Relaxed structures from a DFT study of anatase TiO2; (001) film strained 50% of the way to the lattice of CaRuO3

They can include metastable forms, forms that only their symmetry keeps from distorting, and reference structures, such as a clean host or a free molecule. Many lattices were held, and may come from another functional. Learned potentials proposed many of the starting structures, and made any amorphous part.

A crystal, started in the anatase structure (TiO2), relaxed in PBEsol while clamped as a (001) film:
{"group": "I4_1/amd", "origin": 2, "cell": {"a": 3.789, "c": 9.479}, "sites": [["O", "8e", 0, 0.25, 0.1665], ["Ti", "4b", 0, 0.25, 0.375]]}

A crystal, started in the anatase structure (TiO2), relaxed in r2SCAN+rVV10 while clamped as a (001) film:
{"group": "I4_1/amd", "origin": 2, "cell": {"a": 3.796, "c": 9.453}, "sites": [["O", "8e", 0, 0.25, 0.166], ["Ti", "4b", 0, 0.25, 0.375]]}

A crystal, started in the anatase structure (TiO2), relaxed in LDA while clamped as a (001) film:
{"group": "I4_1/amd", "origin": 2, "cell": {"a": 3.757, "c": 9.403}, "sites": [["O", "8e", 0, 0.25, 0.1662], ["Ti", "4b", 0, 0.25, 0.375]]}
